Relaxed structures from a DFT study of interstitial Cu at the I2 stacking fault on (0001) in GaN (P63mc)

They can include metastable forms and reference structures, such as a clean host or a free molecule. Learned potentials proposed many of the starting structures, and made any amorphous part.

A guest at one site (CuGa120N120, charge +1), relaxed in r2SCAN:
241
Lattice="9.551 -5.5143 0 0 11.0286 0 -1.5918 -0.9191 25.9299" pbc="T T T"
Ga 0.001 0 -0.002
Ga 3.185 0 -0.001
Ga 6.368 0 -0.002
Ga 1.593 2.757 -0.001
Ga 4.776 2.757 -0.001
Ga 3.185 5.514 -0.002
N 4.777 -2.757 1.949
N 7.96 -2.757 1.949
N 7.96 2.757 1.949
N 0.001 5.515 1.949
N 6.368 5.515 1.949
N 1.593 8.272 1.949
N 0.001 0 1.95
N 3.185 0 1.952
N 6.368 0 1.95
N 1.593 2.757 1.952
N 4.776 2.757 1.952
N 3.185 5.515 1.95
Ga 6.368 -3.676 2.581
Ga 1.592 -0.92 2.581
Ga 4.777 -0.92 2.581
Ga 7.961 -0.919 2.58
Ga 0 1.838 2.581
Ga 3.185 1.838 2.584
Ga 6.37 1.838 2.581
Ga 1.593 4.597 2.581
Ga 4.777 4.597 2.581
Ga 7.96 4.595 2.58
Ga 0.001 7.353 2.581
Ga 3.185 7.353 2.58
N 6.368 -3.676 4.536
N 1.592 -0.921 4.538
N 4.778 -0.921 4.538
N 7.961 -0.919 4.535
N -0.001 1.838 4.538
N 3.185 1.838 4.543
N 6.371 1.838 4.538
N 1.592 4.598 4.538
N 4.778 4.598 4.538
N 7.96 4.595 4.535
N 0.001 7.353 4.536
N 3.185 7.353 4.535
Ga 4.777 -2.76 5.166
Ga 7.957 -2.755 5.166
Ga -0.001 -0.001 5.163
Ga 3.185 -0.005 5.162
Ga 6.371 -0.001 5.163
Ga 1.588 2.76 5.162
Ga 4.781 2.76 5.162
Ga 7.963 2.759 5.166
Ga -0.002 5.516 5.166
Ga 3.185 5.517 5.163
Ga 6.371 5.516 5.166
Ga 1.593 8.268 5.166
N 4.777 -2.762 7.124
N 7.956 -2.754 7.124
N -0.003 -0.002 7.122
N 3.185 -0.009 7.124
N 6.372 -0.002 7.122
N 1.585 2.762 7.124
N 4.785 2.762 7.124
N 7.965 2.76 7.124
N -0.003 5.517 7.124
N 3.185 5.519 7.122
N 6.373 5.517 7.124
N 1.593 8.266 7.124
Ga 1.583 -0.926 7.741
Ga 4.787 -0.926 7.741
Ga -0.01 1.834 7.741
Ga 3.185 1.838 7.706
Ga 6.38 1.834 7.741
Ga 1.591 4.608 7.741
Ga 4.778 4.608 7.741
Ga 6.369 -3.676 7.759
Ga 7.962 -0.92 7.76
Ga 7.958 4.594 7.76
Ga 0.001 7.353 7.759
Ga 3.185 7.355 7.76
N 6.369 -3.676 9.718
N 1.57 -0.94 9.705
N 4.8 -0.94 9.705
N 7.961 -0.919 9.721
N -0.029 1.829 9.705
N 3.185 1.838 9.653
N 6.399 1.829 9.705
N 1.586 4.626 9.705
N 4.784 4.626 9.705
N 7.96 4.595 9.721
N 0.001 7.353 9.718
N 3.185 7.353 9.721
Ga 3.185 -0.106 10.276
Ga 1.501 2.811 10.276
Ga 4.869 2.811 10.276
Ga 4.781 -2.774 10.361
Ga 7.943 -2.752 10.361
Ga -0.003 -0.002 10.358
Ga 6.373 -0.002 10.358
Ga 7.978 2.762 10.361
Ga -0.012 5.527 10.361
Ga 3.185 5.52 10.358
Ga 6.381 5.527 10.361
Ga 1.588 8.254 10.361
Cu 3.185 1.838 11.664
N 4.781 -2.76 12.317
N 7.955 -2.759 12.317
N 3.185 -0.06 12.344
N -0.027 -0.016 12.316
N 6.397 -0.016 12.316
N 1.541 2.788 12.344
N 4.829 2.788 12.344
N 7.965 2.755 12.317
N 0.001 5.52 12.317
N 3.185 5.547 12.316
N 6.369 5.52 12.317
N 1.588 8.269 12.317
Ga 7.948 -4.589 12.972
Ga 3.185 -1.883 12.986
Ga 6.37 -1.852 12.972
Ga 1.5 0.866 13.048
Ga 4.87 0.866 13.048
Ga 7.973 0.925 12.972
Ga -0.038 3.699 12.986
Ga 6.407 3.699 12.986
Ga 3.185 3.784 13.048
Ga 1.581 6.442 12.972
Ga 4.788 6.442 12.972
Ga 0 9.177 12.972
N 7.961 -4.593 14.921
N 3.185 -1.846 14.93
N 6.366 -1.838 14.921
N 7.959 0.922 14.921
N -0.006 3.681 14.93
N 6.376 3.681 14.93
N 1.591 6.432 14.921
N 4.778 6.432 14.921
N 0.003 9.19 14.921
N 1.585 0.915 14.957
N 4.784 0.915 14.957
N 3.185 3.686 14.957
Ga 6.368 -3.676 15.577
Ga 1.594 -0.935 15.591
Ga 4.776 -0.935 15.591
Ga 7.952 -0.914 15.58
Ga -0.012 1.847 15.591
Ga 3.185 1.838 15.583
Ga 6.382 1.847 15.591
Ga 1.579 4.603 15.591
Ga 4.791 4.603 15.591
Ga 7.968 4.6 15.58
Ga 3.185 7.343 15.58
Ga 0.001 7.353 15.577
N 6.368 -3.676 17.52
N 1.594 -0.922 17.528
N 4.776 -0.922 17.528
N 7.958 -0.917 17.522
N -0.001 1.841 17.528
N 3.185 1.838 17.522
N 6.371 1.841 17.528
N 1.59 4.596 17.528
N 4.78 4.596 17.528
N 7.963 4.597 17.522
N 3.185 7.35 17.522
N 0.001 7.353 17.52
Ga 7.959 -4.595 18.172
Ga 3.185 -1.842 18.174
Ga 6.369 -1.839 18.172
Ga 1.592 0.919 18.17
Ga 4.777 0.919 18.17
Ga 7.962 0.919 18.172
Ga -0.002 3.678 18.174
Ga 3.185 3.677 18.17
Ga 6.372 3.678 18.174
Ga 1.592 6.435 18.172
Ga 4.778 6.435 18.172
Ga 0 9.189 18.172
N 7.96 -4.595 20.115
N 3.185 -1.839 20.116
N 6.369 -1.838 20.115
N 1.593 0.919 20.113
N 4.777 0.919 20.113
N 7.961 0.919 20.115
N 0 3.677 20.116
N 3.185 3.677 20.113
N 6.369 3.677 20.116
N 1.593 6.434 20.115
N 4.777 6.434 20.115
N 0.001 9.19 20.115
Ga 6.368 -3.676 20.759
Ga 1.593 -0.919 20.758
Ga 4.777 -0.919 20.757
Ga 7.96 -0.919 20.759
Ga 0.001 1.838 20.758
Ga 3.185 1.838 20.757
Ga 6.368 1.838 20.757
Ga 1.593 4.596 20.757
Ga 4.777 4.596 20.757
Ga 7.961 4.596 20.759
Ga 0.001 7.353 20.759
Ga 3.185 7.352 20.759
N 6.369 -3.676 22.705
N 1.593 -0.919 22.704
N 4.777 -0.919 22.704
N 7.96 -0.919 22.705
N 0.001 1.838 22.704
N 3.185 1.838 22.703
N 6.368 1.838 22.703
N 1.593 4.595 22.704
N 4.776 4.595 22.703
N 7.961 4.596 22.705
N 0.001 7.353 22.705
N 3.185 7.353 22.705
Ga 7.961 -4.595 23.344
Ga 3.185 -1.838 23.343
Ga 6.368 -1.838 23.343
Ga 1.593 0.919 23.343
Ga 4.776 0.919 23.343
Ga 7.96 0.919 23.343
Ga 0.001 3.676 23.343
Ga 3.185 3.676 23.343
Ga 6.368 3.676 23.343
Ga 1.593 6.433 23.343
Ga 4.777 6.433 23.343
Ga 0.001 9.191 23.344
N 7.961 -4.595 25.293
N 3.185 -1.838 25.293
N 6.368 -1.838 25.292
N 1.593 0.919 25.293
N 4.776 0.919 25.292
N 7.96 0.919 25.292
N 0.001 3.676 25.293
N 3.185 3.676 25.292
N 6.369 3.677 25.292
N 1.593 6.433 25.292
N 4.777 6.434 25.292
N 0.001 9.191 25.293
Ga 3.185 -3.676 25.927
Ga 6.368 -3.676 25.927
Ga 6.368 1.838 25.927
Ga -1.591 4.596 25.927
Ga 4.777 4.595 25.927
Ga 0.001 7.353 25.927

A guest at one site (CuGa120N120, charge +1), relaxed in r2SCAN:
241
Lattice="9.551 -5.5143 0 0 11.0286 0 -1.5918 -0.9191 25.9299" pbc="T T T"
N 4.775 -2.757 1.943
N 7.958 -2.756 1.947
N 0 0 1.949
N 3.184 0 1.949
N 6.367 0.001 1.943
N 1.592 2.758 1.949
N 4.777 2.758 1.947
N 7.96 2.758 1.943
N 0 5.514 1.943
N 3.184 5.514 1.943
N 6.368 5.515 1.943
N 1.592 8.27 1.947
Ga 6.365 -3.677 2.573
Ga 1.592 -0.921 2.575
Ga 4.779 -0.92 2.574
Ga 7.959 -0.916 2.573
Ga -0.001 1.839 2.575
Ga 3.186 1.839 2.575
Ga 6.37 1.837 2.573
Ga 1.592 4.599 2.574
Ga 4.776 4.598 2.573
Ga 7.957 4.594 2.574
Ga -0.002 7.351 2.573
Ga 3.186 7.351 2.573
N 6.362 -3.677 4.53
N 1.592 -0.924 4.537
N 4.78 -0.921 4.532
N 7.958 -0.913 4.53
N -0.004 1.841 4.537
N 3.189 1.841 4.537
N 6.374 1.837 4.53
N 1.592 4.601 4.532
N 4.778 4.601 4.53
N 7.955 4.593 4.532
N -0.004 7.348 4.53
N 3.188 7.348 4.53
Ga 7.945 -2.748 5.144
Ga -0.005 -0.003 5.148
Ga 3.189 -0.003 5.148
Ga 1.592 2.763 5.148
Ga 4.791 2.766 5.144
Ga 1.592 8.255 5.144
Ga 4.773 -2.758 5.167
Ga 6.367 0.003 5.167
Ga 7.962 2.757 5.167
Ga -0.002 5.513 5.167
Ga 3.186 5.513 5.167
Ga 6.368 5.517 5.167
N 4.768 -2.757 7.128
N 7.921 -2.734 7.105
N -0.008 -0.005 7.115
N 3.192 -0.005 7.115
N 6.364 0.007 7.128
N 1.592 2.767 7.115
N 4.815 2.78 7.105
N 7.967 2.758 7.128
N -0.003 5.508 7.128
N 3.188 5.508 7.128
N 6.372 5.521 7.128
N 1.592 8.227 7.105
Ga 1.592 -0.996 7.687
Ga -0.066 1.877 7.687
Ga 3.251 1.877 7.687
Ga 6.353 -3.675 7.767
Ga 4.782 -0.922 7.764
Ga 7.952 -0.906 7.767
Ga 6.383 1.839 7.767
Ga 1.592 4.602 7.764
Ga 4.784 4.608 7.767
Ga 7.954 4.592 7.764
Ga -0.007 7.339 7.767
Ga 3.191 7.339 7.767
Cu 1.592 0.919 9.142
N 6.364 -3.679 9.723
N 1.592 -0.978 9.739
N 4.81 -0.938 9.723
N 7.96 -0.914 9.723
N 6.372 1.836 9.723
N -0.051 1.868 9.739
N 3.235 1.868 9.739
N 1.592 4.634 9.723
N 4.776 4.601 9.723
N 7.926 4.576 9.723
N -0.004 7.35 9.723
N 3.189 7.35 9.723
Ga 4.778 -2.773 10.375
Ga 7.922 -2.735 10.385
Ga 6.383 0.006 10.375
Ga 7.957 2.741 10.375
Ga 4.814 2.779 10.385
Ga -0.013 5.525 10.375
Ga 3.197 5.525 10.375
Ga 6.352 5.521 10.375
Ga 1.592 8.228 10.385
Ga -0.105 -0.061 10.457
Ga 3.29 -0.061 10.457
Ga 1.592 2.88 10.457
N 4.774 -2.758 12.325
N 7.954 -2.754 12.331
N 6.368 0.003 12.325
N 4.782 2.761 12.331
N 7.962 2.756 12.325
N -0.002 5.513 12.325
N 3.186 5.513 12.325
N 6.368 5.517 12.325
N 1.592 8.265 12.331
N -0.008 -0.005 12.362
N 3.193 -0.005 12.362
N 1.592 2.768 12.362
Ga 7.944 -4.586 12.994
Ga 3.184 -1.855 12.994
Ga 6.36 -1.834 12.981
Ga 1.592 0.919 12.986
Ga 4.791 0.928 12.994
Ga 7.959 0.919 12.98
Ga -0.015 3.685 12.994
Ga 3.199 3.685 12.994
Ga 6.375 3.681 12.981
Ga 1.592 6.425 12.981
Ga 4.776 6.434 12.98
Ga 0.001 9.173 12.994
N 7.957 -4.593 14.932
N 3.183 -1.841 14.932
N 6.365 -1.836 14.925
N 1.592 0.919 14.926
N 4.778 0.922 14.932
N 7.959 0.919 14.924
N -0.003 3.678 14.932
N 3.187 3.678 14.932
N 6.37 3.678 14.925
N 1.592 6.43 14.925
N 4.776 6.434 14.924
N 0.001 9.187 14.932
Ga 6.364 -3.673 15.579
Ga 1.592 -0.92 15.579
Ga 4.775 -0.918 15.579
Ga 7.955 -0.917 15.579
Ga 0 1.839 15.579
Ga 3.185 1.839 15.579
Ga 6.371 1.841 15.579
Ga 1.592 4.595 15.579
Ga 4.78 4.597 15.579
Ga 7.96 4.596 15.579
Ga 0.001 7.348 15.579
Ga 3.183 7.348 15.579
N 6.367 -3.675 17.521
N 1.592 -0.919 17.521
N 4.775 -0.919 17.521
N 7.958 -0.918 17.521
N 0 1.838 17.521
N 3.184 1.838 17.521
N 6.369 1.839 17.521
N 1.592 4.595 17.521
N 4.777 4.596 17.521
N 7.96 4.596 17.521
N 0.001 7.351 17.521
N 3.184 7.351 17.521
Ga 7.959 -4.595 18.165
Ga 3.184 -1.838 18.165
Ga 6.367 -1.837 18.166
Ga 1.592 0.919 18.166
Ga 4.776 0.92 18.165
Ga 7.959 0.919 18.166
Ga 0 3.677 18.165
Ga 3.185 3.677 18.165
Ga 6.368 3.677 18.166
Ga 1.592 6.433 18.166
Ga 4.776 6.434 18.166
Ga 0 9.19 18.165
N 7.959 -4.595 20.111
N 3.184 -1.838 20.111
N 6.367 -1.838 20.111
N 1.592 0.919 20.111
N 4.776 0.92 20.111
N 7.96 0.919 20.111
N 0 3.676 20.111
N 3.184 3.676 20.111
N 6.368 3.677 20.111
N 1.592 6.433 20.111
N 4.776 6.434 20.111
N 0 9.191 20.111
Ga 6.368 -3.676 20.751
Ga 1.592 -0.919 20.751
Ga 4.775 -0.919 20.751
Ga 7.959 -0.919 20.751
Ga 0 1.838 20.751
Ga 3.184 1.838 20.751
Ga 6.368 1.838 20.751
Ga 1.592 4.595 20.751
Ga 4.776 4.595 20.751
Ga 7.96 4.596 20.751
Ga 0 7.353 20.751
Ga 3.184 7.353 20.751
N 6.368 -3.676 22.7
N 1.592 -0.919 22.7
N 4.776 -0.919 22.7
N 7.96 -0.919 22.7
N 0 1.838 22.7
N 3.184 1.838 22.7
N 6.368 1.838 22.7
N 1.592 4.595 22.7
N 4.776 4.595 22.7
N 7.96 4.596 22.7
N 0 7.353 22.7
N 3.184 7.353 22.7
Ga 7.96 -4.595 23.337
Ga 3.184 -1.838 23.336
Ga 6.368 -1.838 23.336
Ga 1.592 0.919 23.337
Ga 4.776 0.919 23.336
Ga 7.96 0.919 23.336
Ga 0 3.676 23.336
Ga 3.184 3.676 23.336
Ga 6.368 3.677 23.336
Ga 1.592 6.434 23.336
Ga 4.776 6.434 23.336
Ga 0 9.191 23.337
N 7.96 -4.595 25.29
N 3.183 -1.837 25.288
N 6.367 -1.838 25.288
N 1.592 0.919 25.29
N 4.776 0.92 25.288
N 7.96 0.919 25.288
N 0 3.676 25.288
N 3.184 3.676 25.288
N 6.368 3.677 25.288
N 1.592 6.434 25.288
N 4.776 6.434 25.288
N 0 9.191 25.29
Ga 3.184 -3.676 25.919
Ga 6.367 -3.676 25.921
Ga -1.592 -0.919 25.922
Ga 1.592 -0.919 25.922
Ga 4.776 -0.919 25.919
Ga 0 1.839 25.922
Ga 3.184 1.839 25.921
Ga 6.368 1.838 25.919
Ga -1.592 4.595 25.919
Ga 1.592 4.595 25.919
Ga 4.776 4.596 25.919
Ga 0 7.352 25.921

A guest at one site (CuGa120N120, charge +1), relaxed in r2SCAN:
241
Lattice="9.551 -5.5143 0 0 11.0286 0 -1.5918 -0.9191 25.9299" pbc="T T T"
Ga 4.776 -2.752 0
Ga 7.96 -2.753 0.001
Ga 0.001 0.005 0.001
Ga 3.184 0.005 0
Ga 6.368 0.005 0
Ga 1.592 2.762 0
Ga 4.776 2.762 0.001
Ga 7.96 2.762 0.001
Ga 0.001 5.519 0
Ga 3.184 5.519 0
Ga 6.368 5.519 0.001
Ga 1.592 8.277 0.001
N 4.776 -2.752 1.949
N 7.96 -2.753 1.95
N 3.184 0.005 1.949
N 6.368 0.005 1.949
N 1.592 2.762 1.949
N 4.776 2.762 1.949
N 7.96 2.762 1.95
N 0.001 5.519 1.949
N 3.184 5.519 1.949
N 6.368 5.519 1.95
N 1.592 8.277 1.95
N 0.001 0.005 1.95
Ga 6.368 -3.672 2.584
Ga 1.593 -0.914 2.585
Ga 4.776 -0.914 2.584
Ga 7.96 -0.914 2.584
Ga 0.001 1.843 2.585
Ga 3.184 1.843 2.584
Ga 6.368 1.843 2.584
Ga 1.592 4.6 2.584
Ga 4.776 4.6 2.584
Ga 7.96 4.6 2.586
Ga 0.001 7.357 2.584
Ga 3.184 7.357 2.584
N 6.368 -3.672 4.536
N 1.593 -0.914 4.539
N 4.776 -0.915 4.536
N 7.96 -0.914 4.536
N 0.001 1.843 4.539
N 3.184 1.843 4.536
N 6.368 1.843 4.536
N 1.592 4.6 4.536
N 4.776 4.6 4.536
N 7.959 4.6 4.539
N 0.001 7.357 4.536
N 3.185 7.357 4.536
Ga 4.776 -2.753 5.168
Ga 7.959 -2.751 5.168
Ga 0.001 0.005 5.168
Ga 3.186 0.005 5.168
Ga 6.368 0.005 5.168
Ga 1.594 2.763 5.168
Ga 4.776 2.762 5.168
Ga 7.959 2.76 5.168
Ga 0.001 5.519 5.168
Ga 3.184 5.519 5.168
Ga 6.366 5.519 5.168
Ga 1.593 8.275 5.168
N 4.777 -2.753 7.123
N 7.958 -2.75 7.124
N 0.001 0.005 7.126
N 3.188 0.005 7.124
N 6.368 0.005 7.122
N 1.594 2.765 7.124
N 4.775 2.761 7.123
N 7.958 2.759 7.124
N 0.001 5.52 7.123
N 3.184 5.519 7.122
N 6.365 5.519 7.124
N 1.594 8.273 7.124
Ga 1.597 -0.917 7.744
Ga 0.001 1.848 7.744
Ga 7.955 4.597 7.744
Ga 6.368 -3.671 7.753
Ga 4.78 -0.917 7.752
Ga 7.96 -0.91 7.752
Ga 3.185 1.843 7.753
Ga 6.364 1.841 7.752
Ga 1.592 4.604 7.752
Ga 4.773 4.598 7.752
Ga 0.001 7.357 7.753
Ga 3.188 7.355 7.752
N 6.37 -3.673 9.714
N 1.6 -0.919 9.704
N 4.783 -0.92 9.71
N 7.961 -0.906 9.71
N 3.182 1.841 9.715
N 6.36 1.84 9.71
N 0.001 1.852 9.704
N 1.591 4.609 9.71
N 4.769 4.595 9.71
N 7.952 4.596 9.704
N 0.001 7.36 9.714
N 3.192 7.354 9.71
Ga 4.78 -2.754 10.347
Ga 7.96 -2.74 10.326
Ga 0.001 0.005 10.284
Ga 3.195 -0.001 10.326
Ga 6.368 0.005 10.344
Ga 1.593 2.774 10.326
Ga 4.773 2.76 10.347
Ga 7.95 2.756 10.326
Ga 0.001 5.523 10.347
Ga 3.184 5.519 10.344
Ga 6.358 5.513 10.326
Ga 1.603 8.27 10.326
N 0.001 0.005 12.231
N 4.777 -2.753 12.31
N 7.953 -2.721 12.293
N 3.215 -0.005 12.293
N 6.368 0.005 12.305
N 7.936 2.74 12.293
N 1.599 2.793 12.293
N 4.775 2.761 12.31
N 0.001 5.52 12.31
N 3.184 5.519 12.305
N 6.337 5.509 12.293
N 1.616 8.254 12.293
Ga 7.866 -4.536 12.866
Ga 3.189 -1.836 12.95
Ga 1.687 0.978 12.866
Ga 0.001 3.687 12.95
Ga 6.363 3.678 12.95
Ga 0.001 9.086 12.866
Ga 6.355 -1.82 12.952
Ga 4.794 0.928 12.952
Ga 7.955 0.906 12.952
Ga 3.197 3.694 12.952
Ga 1.598 6.42 12.952
Ga 4.758 6.442 12.952
Cu 0 0.004 14.232
N 7.911 -4.562 14.937
N 3.211 -1.849 14.907
N 6.369 -1.828 14.908
N 4.781 0.92 14.908
N 7.954 0.921 14.908
N 1.641 0.952 14.937
N 0.001 3.712 14.907
N 3.184 3.687 14.908
N 6.341 3.665 14.907
N 1.598 6.436 14.908
N 4.771 6.435 14.908
N 0.001 9.139 14.937
Ga 6.33 -3.65 15.576
Ga 1.683 -0.967 15.639
Ga 4.789 -0.91 15.565
Ga 7.949 -0.906 15.565
Ga 6.366 1.83 15.565
Ga 0.001 1.947 15.639
Ga 3.222 1.864 15.576
Ga 7.869 4.548 15.639
Ga 1.603 4.608 15.565
Ga 4.764 4.604 15.565
Ga 0 7.313 15.576
Ga 3.186 7.344 15.565
N 6.362 -3.668 17.517
N 1.601 -0.919 17.547
N 4.776 -0.914 17.512
N 7.959 -0.914 17.512
N 3.19 1.846 17.517
N 6.368 1.842 17.512
N 0.001 1.852 17.547
N 1.593 4.6 17.512
N 4.776 4.6 17.512
N 7.951 4.595 17.547
N 0.001 7.35 17.517
N 3.184 7.357 17.512
Ga 7.95 -4.585 18.173
Ga 3.201 -1.843 18.184
Ga 6.368 -1.83 18.168
Ga 1.602 0.929 18.173
Ga 4.779 0.922 18.168
Ga 7.957 0.923 18.168
Ga 0.001 3.7 18.183
Ga 3.184 3.684 18.168
Ga 6.351 3.671 18.183
Ga 1.596 6.437 18.168
Ga 4.773 6.436 18.168
Ga 0.001 9.184 18.173
N 7.958 -4.59 20.112
N 3.188 -1.836 20.118
N 6.369 -1.833 20.11
N 1.594 0.924 20.112
N 4.776 0.923 20.11
N 7.959 0.924 20.11
N 0.001 3.685 20.118
N 3.184 3.682 20.11
N 6.364 3.679 20.118
N 1.593 6.438 20.11
N 4.776 6.437 20.11
N 0.001 9.194 20.112
Ga 6.366 -3.671 20.758
Ga 1.593 -0.915 20.758
Ga 4.779 -0.914 20.761
Ga 7.958 -0.913 20.761
Ga 0.001 1.844 20.758
Ga 3.186 1.844 20.758
Ga 6.367 1.84 20.761
Ga 1.594 4.602 20.761
Ga 4.773 4.601 20.761
Ga 7.959 4.599 20.758
Ga 0.001 7.355 20.758
Ga 3.185 7.354 20.761
N 6.367 -3.671 22.702
N 1.592 -0.914 22.701
N 4.777 -0.914 22.703
N 7.959 -0.914 22.704
N 0 1.843 22.701
N 3.185 1.843 22.702
N 6.368 1.842 22.704
N 1.593 4.6 22.703
N 4.776 4.6 22.704
N 7.96 4.6 22.701
N 0.001 7.356 22.702
N 3.184 7.356 22.704
Ga 7.96 -4.591 23.344
Ga 3.184 -1.833 23.345
Ga 6.368 -1.834 23.347
Ga 1.592 0.924 23.344
Ga 4.776 0.924 23.347
Ga 7.96 0.924 23.347
Ga 0.001 3.681 23.345
Ga 3.184 3.681 23.347
Ga 6.368 3.681 23.345
Ga 1.592 6.438 23.347
Ga 4.776 6.438 23.347
Ga 0 9.195 23.344
N 7.96 -4.591 25.29
N 3.184 -1.833 25.291
N 6.368 -1.834 25.292
N 1.592 0.924 25.29
N 4.776 0.924 25.292
N 7.96 0.924 25.292
N 0.001 3.681 25.291
N 3.184 3.681 25.292
N 6.368 3.681 25.291
N 1.592 6.438 25.292
N 4.776 6.438 25.292
N 0 9.195 25.29
